Relaxed structures: P-62m Pd2Si(10-10) on Cmcm ZrSi2(001)

6 cells of Pd2Si(10-10) on 5 of ZrSi2(001), with [1-21-3] along [1-10]; the film is strained by +4.1% and −3.3% in the plane and −0.2% along its normal. The learned potential PET-MAD placed the film on the substrate, for up to three pairs of terminations. DFT then relaxed up to 6 Å on each side of the interface, with the rest of the substrate held and the rest of the film rigid, and the same atoms of each slab alone.

The interface (108 Pd, 124 Si and 35 Zr atoms), relaxed in r2SCAN+rVV10:
267
Lattice="-1.841 7.4057 0 -16.5692 -7.4057 0 0 0 43.2" pbc="T T F"
Si -16.565 -0.525 7.433
Si -12.883 -0.525 7.433
Si -9.201 -0.525 7.433
Si -5.519 -0.525 7.433
Si -1.837 -0.525 7.433
Zr -16.568 -5.863 7.675
Si -14.725 -3.786 7.743
Si -11.043 -3.786 7.743
Zr -14.727 1.543 7.675
Zr -11.045 1.543 7.675
Zr -7.363 1.543 7.675
Zr -3.681 1.543 7.675
Si -9.201 3.62 7.743
Si -5.519 3.62 7.743
Si -1.837 3.62 7.743
Si -16.567 -3.703 9.388
Si -12.885 -3.703 9.388
Si -9.203 -3.703 9.388
Zr -14.727 -1.543 9.354
Zr -11.045 -1.543 9.354
Zr -7.363 -1.543 9.354
Zr -3.681 -1.543 9.354
Si -16.568 0.728 9.43
Si -12.886 0.728 9.43
Si -9.204 0.728 9.43
Si -5.522 0.728 9.43
Si -1.84 0.728 9.43
Si -7.362 3.703 9.388
Si -3.68 3.703 9.388
Zr -1.84 5.862 9.354
Si -16.569 -0.804 11.246
Si -12.886 -0.804 11.246
Si -9.204 -0.804 11.246
Si -5.522 -0.804 11.246
Si -1.84 -0.804 11.246
Zr -16.569 -5.837 11.27
Si -14.725 -3.693 11.287
Si -11.043 -3.693 11.287
Zr -14.728 1.568 11.27
Zr -11.046 1.568 11.27
Zr -7.364 1.568 11.27
Zr -3.682 1.568 11.27
Si -9.202 3.712 11.287
Si -5.52 3.712 11.287
Si -1.838 3.712 11.287
Si -16.569 -3.702 13.082
Si -12.887 -3.702 13.082
Si -9.205 -3.702 13.082
Zr -14.728 -1.566 13.082
Zr -11.046 -1.566 13.082
Zr -7.364 -1.565 13.082
Zr -3.682 -1.565 13.082
Si -16.569 0.771 13.082
Si -12.887 0.771 13.082
Si -9.205 0.771 13.082
Si -5.523 0.77 13.082
Si -1.841 0.771 13.082
Si -7.364 3.704 13.082
Si -3.682 3.704 13.082
Zr -1.841 5.84 13.082
Zr -16.566 -5.867 14.917
Si -14.743 -3.72 14.889
Si -11.051 -3.691 14.921
Si -16.591 -0.772 14.888
Si -12.879 -0.774 14.885
Si -9.207 -0.757 14.938
Si -1.821 -0.807 14.91
Zr -3.663 1.528 14.932
Zr -14.743 1.56 14.897
Zr -11.042 1.572 14.917
Si -5.539 3.695 14.945
Si -1.851 3.676 14.923
Si -5.524 -0.769 14.954
Zr -7.378 1.558 14.957
Si -9.206 3.724 14.954
Zr -14.749 -1.544 16.648
Si -12.905 -3.653 16.719
Zr -11.08 -1.493 16.74
Si -16.571 0.685 16.742
Si -12.914 0.748 16.693
Si -16.524 -3.719 16.794
Si -9.246 -3.659 16.822
Zr -3.631 -1.569 16.769
Zr -7.388 -1.525 16.812
Si -1.723 0.608 16.784
Si -9.252 0.717 16.806
Si -5.519 0.777 16.809
Si -7.362 3.737 16.825
Si -3.664 3.664 16.788
Zr -1.792 5.829 16.767
Si -11.15 -3.625 18.434
Zr -14.752 1.565 18.41
Si -14.709 -3.622 18.482
Si -13.094 -0.751 18.547
Zr -3.501 1.406 18.46
Zr -11.186 1.53 18.518
Si -1.819 3.607 18.45
Zr -16.451 -5.862 18.593
Zr -7.449 1.573 18.551
Si -5.464 3.586 18.564
Si -9.334 3.674 18.619
Si -16.495 -0.791 18.659
Si -5.533 -0.666 18.731
Si -9.314 -0.615 18.815
Si -3.438 6.683 18.788
Pd -5.38 5.761 19.745
Pd -11.411 -1.525 19.977
Pd -1.777 5.367 20.167
Pd -11.372 -4.48 20.617
Si -6.46 -2.412 20.62
Si -15.784 -2.257 20.606
Si -13.517 0.46 20.589
Pd -4.059 3.237 20.597
Pd -8.836 -2.208 20.651
Pd -15.939 0.316 20.681
Si -4.585 0.658 20.726
Si -1.782 2.592 20.676
Pd -14.145 -4.157 20.788
Pd -6.805 0.039 20.775
Si -10.862 2.721 20.849
Pd -9.42 0.708 20.851
Pd -6.745 3.264 20.896
Pd -0.187 0.668 21.201
Pd -16.587 -4.044 22.001
Pd -13.943 -1.513 21.955
Pd -11.765 0.723 22.133
Pd -2.675 0.77 22.117
Pd -4.815 -1.446 22.162
Pd -9.111 3.288 22.237
Si -14.992 -5.798 22.546
Si -12.429 -3.326 22.481
Si -10.112 -1.078 22.486
Si -7.691 1.427 22.537
Si -2.813 6.234 22.508
Si -5.079 4.19 22.574
Pd -16.696 -1.36 22.829
Pd -14.371 1.385 22.78
Pd -5.244 1.501 22.818
Pd -2.566 3.788 22.84
Pd -9.943 -3.67 22.893
Pd -7.44 -1.418 23.049
Pd -14.62 -3.611 23.965
Pd -9.756 1.197 24.012
Pd -0.621 1.392 24.031
Pd -7.169 3.788 24.045
Pd -12.189 -1.254 24.056
Pd -2.924 -1.199 24.093
Si -14.669 -0.933 24.329
Si -17.114 -3.391 24.385
Si -5.467 -0.916 24.431
Si -12.292 1.469 24.387
Si -3.094 1.47 24.404
Si -7.939 -3.407 24.462
Pd -11.97 -4.075 24.749
Pd -16.287 0.857 24.725
Pd -9.537 -1.588 24.777
Pd -7.075 0.874 24.777
Pd -4.556 3.355 24.78
Pd -2.12 5.834 24.768
Si -16.215 -7.135 26.243
Si -13.76 -4.667 26.243
Pd -16.131 -4.595 26.245
Pd -9.616 -4.123 26.244
Si -11.305 -2.198 26.243
Pd -13.676 -2.127 26.245
Pd -16.366 -1.655 26.244
Pd -7.161 -1.655 26.244
Pd -11.222 0.342 26.245
Si -8.851 0.27 26.243
Pd -2.017 0.342 26.245
Pd -13.912 0.814 26.244
Pd -4.707 0.814 26.244
Si -6.396 2.739 26.243
Pd -8.767 2.81 26.245
Pd -2.252 3.282 26.244
Si -3.941 5.208 26.243
Pd -6.312 5.279 26.245
Pd -11.963 -4.072 27.726
Pd -9.509 -1.604 27.726
Pd -16.259 0.865 27.726
Pd -7.054 0.865 27.726
Pd -4.599 3.333 27.726
Pd -2.145 5.802 27.726
Si -17.143 -3.407 28.1
Si -7.938 -3.407 28.1
Si -14.688 -0.938 28.1
Si -5.483 -0.938 28.1
Si -12.233 1.53 28.1
Si -3.028 1.53 28.1
Pd -14.608 -3.681 28.441
Pd -12.154 -1.212 28.441
Pd -2.949 -1.212 28.441
Pd -9.699 1.256 28.441
Pd -0.494 1.256 28.441
Pd -7.244 3.725 28.441
Pd -10.006 -3.681 29.636
Pd -16.756 -1.212 29.636
Pd -7.551 -1.212 29.636
Pd -14.302 1.256 29.636
Pd -5.096 1.256 29.636
Pd -2.642 3.725 29.636
Si -14.993 -5.877 29.978
Si -12.539 -3.408 29.978
Si -10.084 -0.94 29.978
Si -7.629 1.529 29.978
Si -5.174 3.997 29.978
Si -2.72 6.466 29.978
Pd -16.566 -4.074 30.349
Pd -14.112 -1.606 30.349
Pd -4.907 -1.606 30.349
Pd -11.657 0.863 30.349
Pd -2.452 0.863 30.349
Pd -9.202 3.331 30.349
Pd -16.677 -6.608 31.819
Pd -11.539 -4.603 31.825
Pd -14.223 -4.139 31.819
Si -15.913 -2.188 31.808
Si -6.708 -2.188 31.808
Pd -9.085 -2.135 31.825
Pd -11.768 -1.671 31.819
Pd -15.835 0.334 31.825
Si -13.458 0.28 31.808
Pd -6.63 0.334 31.825
Si -4.253 0.28 31.808
Pd -9.313 0.798 31.819
Si -11.003 2.749 31.808
Si -1.798 2.749 31.808
Pd -4.175 2.802 31.825
Pd -6.859 3.266 31.819
Pd -1.72 5.271 31.825
Pd -4.404 5.735 31.819
Pd -16.558 -4.052 33.274
Pd -14.103 -1.583 33.274
Pd -4.898 -1.583 33.274
Pd -11.648 0.885 33.274
Pd -2.443 0.885 33.274
Pd -9.194 3.354 33.274
Si -15.092 -5.918 33.667
Si -12.637 -3.449 33.667
Si -10.182 -0.98 33.667
Si -7.728 1.488 33.667
Si -5.273 3.957 33.667
Si -2.818 6.425 33.667
Pd -10.051 -3.67 34.017
Pd -16.802 -1.201 34.017
Pd -7.596 -1.201 34.017
Pd -14.347 1.268 34.017
Pd -5.142 1.268 34.017
Pd -2.687 3.736 34.017
Pd -14.863 -3.244 35.343
Pd -12.408 -0.776 35.343
Pd -3.203 -0.776 35.343
Pd -9.954 1.693 35.343
Pd -0.749 1.693 35.343
Pd -7.499 4.161 35.343
Si -17.28 -3.269 35.48
Si -8.075 -3.269 35.48
Si -14.825 -0.8 35.48
Si -5.62 -0.8 35.48
Si -12.371 1.668 35.48
Si -3.166 1.669 35.48
Pd -14.591 -6.43 35.835
Pd -12.137 -3.961 35.835
Pd -9.682 -1.493 35.835
Pd -7.227 0.976 35.835
Pd -4.773 3.445 35.835
Pd -2.318 5.913 35.835

The strained slab of P-62m Pd2Si(10-10) alone (108 Pd and 54 Si atoms), relaxed in r2SCAN+rVV10:
162
Lattice="-1.841 7.4057 0 -16.5692 -7.4057 0 0 0 28.8" pbc="T T F"
Pd -11.478 -4.883 6.8
Si -15.874 -2.183 6.848
Pd -8.867 -2.19 6.792
Pd -6.569 0.054 6.8
Pd -15.617 0.279 6.792
Si -4.215 0.286 6.848
Pd -3.958 2.747 6.792
Si -10.964 2.755 6.848
Pd -1.659 4.992 6.8
Si -6.537 -2.4 6.938
Si -13.287 0.07 6.938
Si -1.627 2.539 6.938
Pd -14.146 -4.147 6.997
Pd -9.237 0.79 6.996
Pd -4.327 5.727 6.997
Pd -16.535 -6.678 7.251
Pd -11.626 -1.741 7.251
Pd -6.717 3.195 7.252
Pd -16.48 -4.029 8.291
Pd -14.118 -1.701 8.326
Pd -4.821 -1.561 8.29
Pd -2.458 0.767 8.325
Pd -11.571 0.908 8.291
Pd -9.208 3.235 8.326
Si -14.795 -5.823 8.616
Si -12.499 -3.539 8.599
Si -9.886 -0.886 8.616
Si -7.589 1.396 8.599
Si -4.976 4.051 8.616
Si -2.68 6.335 8.599
Pd -10.011 -3.666 8.954
Pd -16.761 -1.197 8.955
Pd -5.101 1.27 8.955
Pd -7.421 -1.404 9.137
Pd -14.171 1.065 9.137
Pd -2.511 3.533 9.137
Pd -14.575 -3.737 10.223
Pd -2.915 -1.268 10.223
Pd -12.195 -1.117 10.227
Pd -9.665 1.2 10.223
Pd -0.535 1.351 10.227
Pd -7.286 3.822 10.228
Si -7.965 -3.452 10.567
Si -17.079 -3.371 10.563
Si -14.715 -0.983 10.567
Si -5.42 -0.902 10.563
Si -3.055 1.486 10.567
Si -12.17 1.566 10.563
Pd -11.941 -4.055 10.89
Pd -9.527 -1.61 10.893
Pd -16.277 0.859 10.893
Pd -7.032 0.882 10.89
Pd -4.618 3.328 10.892
Pd -2.123 5.819 10.89
Si -16.209 -7.135 12.397
Si -13.754 -4.667 12.397
Pd -16.125 -4.595 12.398
Pd -9.61 -4.123 12.397
Si -11.299 -2.198 12.397
Pd -13.67 -2.127 12.398
Pd -16.36 -1.655 12.397
Pd -7.155 -1.655 12.397
Pd -11.216 0.342 12.398
Si -8.845 0.27 12.397
Pd -2.011 0.342 12.398
Pd -13.906 0.814 12.397
Pd -4.701 0.814 12.397
Si -6.39 2.739 12.397
Pd -8.761 2.81 12.398
Pd -2.246 3.282 12.397
Si -3.935 5.208 12.397
Pd -6.306 5.279 12.398
Pd -11.957 -4.072 13.88
Pd -9.503 -1.604 13.88
Pd -16.253 0.865 13.88
Pd -7.048 0.865 13.88
Pd -4.593 3.333 13.88
Pd -2.139 5.802 13.88
Si -17.137 -3.407 14.253
Si -7.932 -3.407 14.253
Si -14.682 -0.938 14.253
Si -5.477 -0.938 14.253
Si -12.227 1.53 14.253
Si -3.022 1.53 14.253
Pd -14.602 -3.681 14.595
Pd -12.148 -1.212 14.595
Pd -2.943 -1.212 14.595
Pd -9.693 1.256 14.595
Pd -0.488 1.256 14.595
Pd -7.238 3.725 14.595
Pd -10 -3.681 15.79
Pd -16.75 -1.212 15.79
Pd -7.545 -1.212 15.79
Pd -14.296 1.256 15.79
Pd -5.09 1.256 15.79
Pd -2.636 3.725 15.79
Si -14.987 -5.877 16.131
Si -12.533 -3.408 16.131
Si -10.078 -0.94 16.131
Si -7.623 1.529 16.131
Si -5.168 3.998 16.131
Si -2.714 6.466 16.131
Pd -16.56 -4.074 16.502
Pd -14.106 -1.606 16.502
Pd -4.901 -1.606 16.502
Pd -11.651 0.863 16.502
Pd -2.446 0.863 16.502
Pd -9.196 3.332 16.502
Pd -16.671 -6.608 17.972
Pd -11.533 -4.603 17.979
Pd -14.217 -4.139 17.972
Si -15.907 -2.188 17.961
Si -6.702 -2.188 17.961
Pd -9.079 -2.135 17.979
Pd -11.762 -1.671 17.972
Pd -15.829 0.334 17.979
Si -13.452 0.28 17.961
Pd -6.624 0.334 17.979
Si -4.247 0.28 17.961
Pd -9.307 0.798 17.972
Si -10.997 2.749 17.961
Si -1.792 2.749 17.961
Pd -4.169 2.802 17.979
Pd -6.853 3.266 17.972
Pd -1.714 5.271 17.979
Pd -4.398 5.735 17.972
Pd -16.552 -4.052 19.427
Pd -14.097 -1.584 19.427
Pd -4.892 -1.583 19.427
Pd -11.643 0.885 19.427
Pd -2.437 0.885 19.427
Pd -9.188 3.354 19.427
Si -15.086 -5.918 19.821
Si -12.631 -3.449 19.821
Si -10.176 -0.98 19.821
Si -7.721 1.488 19.821
Si -5.267 3.957 19.821
Si -2.812 6.425 19.821
Pd -10.045 -3.67 20.17
Pd -16.796 -1.201 20.17
Pd -7.59 -1.201 20.17
Pd -14.341 1.268 20.17
Pd -5.136 1.267 20.17
Pd -2.681 3.736 20.17
Pd -14.857 -3.244 21.497
Pd -12.402 -0.776 21.497
Pd -3.197 -0.776 21.497
Pd -9.948 1.693 21.497
Pd -0.743 1.693 21.497
Pd -7.493 4.161 21.497
Si -17.274 -3.269 21.634
Si -8.069 -3.269 21.634
Si -14.819 -0.8 21.634
Si -5.614 -0.8 21.634
Si -12.365 1.668 21.634
Si -3.16 1.669 21.634
Pd -14.585 -6.43 21.989
Pd -12.131 -3.961 21.989
Pd -9.676 -1.493 21.989
Pd -7.221 0.976 21.989
Pd -4.767 3.445 21.989
Pd -2.312 5.913 21.989
